Relaxed crystal structures

Cs2CaCl4 (Pbam), relaxed in r2SCAN+rVV10:
{"group": "Pbam", "cell": {"a": 8.52, "b": 13.139, "c": 4.334}, "sites": [["Cs", "4h", 0.0676, 0.329, 0.5], ["Ca", "2a", 0, 0, 0], ["Cl", "4h", 0.1943, 0.0564, 0.5], ["Cl", "4g", 0.3669, 0.3154, 0]]}

Cs2CaCl4 (Cmcm), relaxed in r2SCAN+rVV10:
{"group": "Cmcm", "cell": {"a": 5.319, "b": 23.799, "c": 7.616}, "sites": [["Cs", "4c", 0, 0.4227, 0.25], ["Cs", "4c", 0, 0.72, 0.25], ["Ca", "4c", 0, 0.0811, 0.25], ["Cl", "4a", 0, 0, 0], ["Cl", "4c", 0, 0.5745, 0.25], ["Cl", "8f", 0, 0.1621, 0.4987]]}
